Relaxed structures: La3Mn2N5

Films of La3Mn2N5 with (010) faces were cut to different thicknesses. Each has the bulk's composition, and bare surfaces. Indices refer to the conventional cell of the ordered crystal (Immm). The in-plane lattice was held at the bulk's, and all atoms relaxed.

La3Mn2N5 (Immm), spin-polarized, not the ground state, relaxed in r2SCAN (doubtful):
{"group": "Immm", "cell": {"a": 3.599, "b": 3.904, "c": 20.711}, "sites": [["La", "2a", 0, 0, 0], ["La", "4i", 0, 0, 0.186], ["Mn", "4i", 0, 0, 0.4041], ["N", "2c", 0, 0, 0.5], ["N", "4i", 0, 0, 0.3087], ["N", "4j", 0, 0.5, 0.4045]]}

The (010) surface of La3Mn2N5 (Immm), 3.7 Å film, spin-polarized, not the ground state, relaxed in PBEsol:
20
Lattice="20.3994 0 0 0 3.6071 0 0 0 14.8737" pbc="T T F"
N 8.297 0 5.882
N 12.102 0 5.882
La 10.2 1.804 5.991
La 6.337 1.804 6.367
La 14.062 1.804 6.367
N 0 1.804 6.984
N 3.684 1.804 6.979
N 16.715 1.804 6.979
Mn 1.823 1.804 7.203
Mn 18.576 1.804 7.203
Mn 8.377 0 7.671
Mn 12.023 0 7.671
N 6.515 0 7.894
N 10.2 0 7.89
N 13.884 0 7.894
La 3.862 0 8.506
La 16.537 0 8.506
La 0 0 8.883
N 1.903 1.804 8.992
N 18.497 1.804 8.992

The (010) surface of La3Mn2N5 (Immm), 3.7 Å film, spin-polarized, not the ground state, relaxed in r2SCAN:
20
Lattice="20.7109 0 0 0 3.5987 0 0 0 14.8737" pbc="T T F"
N 8.442 0 5.911
N 12.269 0 5.911
La 10.355 1.799 5.982
La 6.4 1.799 6.361
La 14.311 1.799 6.361
N 0 1.799 6.927
N 3.8 1.799 6.979
N 16.911 1.799 6.979
Mn 1.865 1.799 7.132
Mn 18.846 1.799 7.132
Mn 8.49 0 7.741
Mn 12.221 0 7.741
N 6.555 0 7.895
N 10.355 0 7.947
N 14.156 0 7.895
La 3.956 0 8.513
La 16.755 0 8.513
La 0 0 8.891
N 1.913 1.799 8.963
N 18.797 1.799 8.963

The (010) surface of La3Mn2N5 (Immm), 5.6 Å film, spin-polarized, not the ground state, relaxed in PBEsol:
30
Lattice="20.3994 0 0 0 3.6071 0 0 0 16.7474" pbc="T T F"
N 8.171 0 6.414
N 12.228 0 6.414
N 0 1.804 6.372
N 3.533 1.804 6.464
La 6.521 1.804 6.533
La 13.878 1.804 6.533
N 16.866 1.804 6.464
La 10.2 1.804 6.603
Mn 1.831 1.804 6.668
Mn 18.569 1.804 6.668
La 0 0 8.374
La 3.707 0 8.374
N 6.213 0 8.374
Mn 8.217 0 8.374
N 10.2 0 8.374
Mn 12.183 0 8.374
N 14.186 0 8.374
La 16.692 0 8.374
N 1.764 1.804 8.374
N 18.636 1.804 8.374
Mn 1.831 1.804 10.079
La 10.2 1.804 10.144
Mn 18.569 1.804 10.079
La 6.521 1.804 10.215
La 13.878 1.804 10.215
N 8.171 0 10.333
N 12.228 0 10.333
N 3.533 1.804 10.283
N 16.866 1.804 10.283
N 0 1.804 10.376

The (010) surface of La3Mn2N5 (Immm), 5.6 Å film, spin-polarized, not the ground state, relaxed in r2SCAN (doubtful):
30
Lattice="20.7109 0 0 0 3.5987 0 0 0 16.7474" pbc="T T F"
N 0 1.799 6.207
N 8.276 0 6.385
N 12.435 0 6.385
Mn 1.867 1.799 6.49
N 3.651 1.799 6.474
La 6.579 1.799 6.495
La 14.132 1.799 6.495
N 17.059 1.799 6.474
Mn 18.844 1.799 6.49
La 10.355 1.799 6.573
La 0 0 8.374
La 3.726 0 8.374
N 6.313 0 8.374
Mn 8.325 0 8.374
N 10.355 0 8.374
Mn 12.386 0 8.374
N 14.398 0 8.374
La 16.984 0 8.374
N 1.758 1.799 8.374
N 18.952 1.799 8.374
La 10.355 1.799 10.175
Mn 1.867 1.799 10.258
N 3.651 1.799 10.273
La 6.579 1.799 10.253
La 14.132 1.799 10.253
N 17.059 1.799 10.273
Mn 18.844 1.799 10.258
N 8.276 0 10.362
N 12.435 0 10.362
N 0 1.799 10.54

The (010) surface of La3Mn2N5 (Immm), 7.5 Å film, spin-polarized, not the ground state, relaxed in PBEsol:
40
Lattice="20.3994 0 0 0 3.6071 0 0 0 18.6211" pbc="T T F"
N 8.032 0 6.114
N 12.368 0 6.114
La 10.2 1.804 6.242
La 6.357 1.804 6.347
La 14.042 1.804 6.347
N 3.432 1.804 6.544
N 16.967 1.804 6.544
N 0 1.804 6.594
Mn 1.78 1.804 6.934
Mn 18.619 1.804 6.934
N 10.2 0 7.845
Mn 8.179 0 7.996
Mn 12.22 0 7.996
N 6.206 0 8.152
N 14.193 0 8.152
La 3.705 0 8.487
La 16.695 0 8.487
N 1.834 1.804 8.69
N 18.565 1.804 8.69
La 0 0 8.771
N 8.365 0 9.931
N 12.034 0 9.931
La 10.2 1.804 9.85
La 6.495 1.804 10.134
La 13.904 1.804 10.134
N 3.994 1.804 10.469
N 16.406 1.804 10.469
Mn 2.021 1.804 10.625
Mn 18.379 1.804 10.625
N 0 1.804 10.776
Mn 8.419 0 11.687
Mn 11.98 0 11.687
N 10.2 0 12.027
N 6.768 0 12.077
N 13.632 0 12.077
La 3.842 0 12.275
La 16.557 0 12.275
La 0 0 12.379
N 2.168 1.804 12.507
N 18.232 1.804 12.507

The (010) surface of La3Mn2N5 (Immm), 7.5 Å film, spin-polarized, not the ground state, relaxed in r2SCAN:
40
Lattice="20.7109 0 0 0 3.5987 0 0 0 18.6211" pbc="T T F"
N 8.156 0 6.084
N 12.555 0 6.084
La 10.355 1.799 6.209
La 6.443 1.799 6.299
La 14.268 1.799 6.299
N 0 1.799 6.54
N 3.533 1.799 6.533
N 17.178 1.799 6.533
Mn 1.819 1.799 6.821
Mn 18.892 1.799 6.821
N 10.355 0 7.846
Mn 8.306 0 7.998
Mn 12.405 0 7.998
N 6.308 0 8.127
N 14.403 0 8.127
La 3.765 0 8.435
La 16.946 0 8.435
N 1.871 1.799 8.634
N 18.84 1.799 8.634
La 0 0 8.728
La 10.355 1.799 9.893
N 8.484 0 9.987
N 12.227 0 9.987
La 6.59 1.799 10.186
La 14.121 1.799 10.186
N 4.048 1.799 10.494
N 16.663 1.799 10.494
Mn 2.049 1.799 10.624
Mn 18.662 1.799 10.624
N 0 1.799 10.775
Mn 8.537 0 11.8
Mn 12.174 0 11.8
N 6.822 0 12.088
N 10.355 0 12.081
N 13.889 0 12.088
La 3.912 0 12.323
La 16.799 0 12.323
La 0 0 12.413
N 2.2 1.799 12.537
N 18.511 1.799 12.537
